Relaxed crystal structures

Ga2GeAs2 (R3m), relaxed in r2SCAN:
{"group": "R3m", "cell": {"a": 4.009, "c": 49.159}, "sites": [["Ge", "3a", 0, 0, 0], ["Ga", "3a", 0, 0, 0.1999], ["Ga", "3a", 0, 0, 0.4001], ["Ga", "3a", 0, 0, 0.5999], ["Ga", "3a", 0, 0, 0.8], ["As", "3a", 0, 0, 0.0501], ["As", "3a", 0, 0, 0.2496], ["As", "3a", 0, 0, 0.4499], ["Ge", "3a", 0, 0, 0.6501], ["As", "3a", 0, 0, 0.8497]]}

GaGe8As (R3m), relaxed in r2SCAN:
{"group": "R3m", "cell": {"a": 4.014, "c": 49.193}, "sites": [["Ga", "3a", 0, 0, 0], ["Ge", "3a", 0, 0, 0.1998], ["Ge", "3a", 0, 0, 0.4], ["Ge", "3a", 0, 0, 0.5995], ["Ge", "3a", 0, 0, 0.7998], ["Ge", "3a", 0, 0, 0.0499], ["Ge", "3a", 0, 0, 0.2498], ["Ge", "3a", 0, 0, 0.4499], ["As", "3a", 0, 0, 0.6492], ["Ge", "3a", 0, 0, 0.8498]]}

Ge9Si (I-4), relaxed in r2SCAN:
{"group": "I-4", "cell": {"a": 8.929, "c": 5.648}, "sites": [["Si", "2a", 0, 0, 0], ["Ge", "8g", 0.201, 0.3999, 0], ["Ge", "2c", 0, 0.5, 0.25], ["Ge", "8g", 0.1972, 0.9016, 0.2452]]}

GaGe4As (P3m1), relaxed in r2SCAN:
{"group": "P3m1", "cell": {"a": 4.012, "c": 9.846}, "sites": [["Ga", "1a", 0, 0, 0], ["Ge", "1a", 0, 0, 0.2495], ["Ge", "1c", "2/3", "1/3", 0.3334], ["Ge", "1c", "2/3", "1/3", 0.583], ["Ge", "1b", "1/3", "2/3", 0.665], ["As", "1b", "1/3", "2/3", 0.9136]]}

Ge9Si (Imm2), relaxed in r2SCAN:
{"group": "Imm2", "cell": {"a": 3.993, "b": 19.967, "c": 5.647}, "sites": [["Si", "2a", 0, 0, 0], ["Ge", "4d", 0, 0.1992, -0.0006], ["Ge", "4d", 0, 0.4009, -0.0002], ["Ge", "4d", 0, 0.098, 0.2473], ["Ge", "4d", 0, 0.3, 0.2478], ["Ge", "2b", 0, 0.5, 0.2581]]}

Ge9Si (R3m), relaxed in r2SCAN:
{"group": "R3m", "cell": {"a": 3.993, "c": 48.909}, "sites": [["Si", "3a", 0, 0, 0], ["Ge", "3a", 0, 0, 0.2002], ["Ge", "3a", 0, 0, 0.3994], ["Ge", "3a", 0, 0, 0.6006], ["Ge", "3a", 0, 0, 0.7998], ["Ge", "3a", 0, 0, 0.0491], ["Ge", "3a", 0, 0, 0.2504], ["Ge", "3a", 0, 0, 0.4496], ["Ge", "3a", 0, 0, 0.6509], ["Ge", "3a", 0, 0, 0.85]]}

Ge9Si (I-4m2), relaxed in r2SCAN:
{"group": "I-4m2", "cell": {"a": 3.994, "c": 28.221}, "sites": [["Si", "2a", 0, 0, 0], ["Ge", "4f", 0, 0.5, 0.0483], ["Ge", "4e", 0, 0, 0.4011], ["Ge", "4f", 0, 0.5, 0.6492], ["Ge", "4e", 0, 0, 0.1996], ["Ge", "2c", 0, 0.5, 0.25]]}
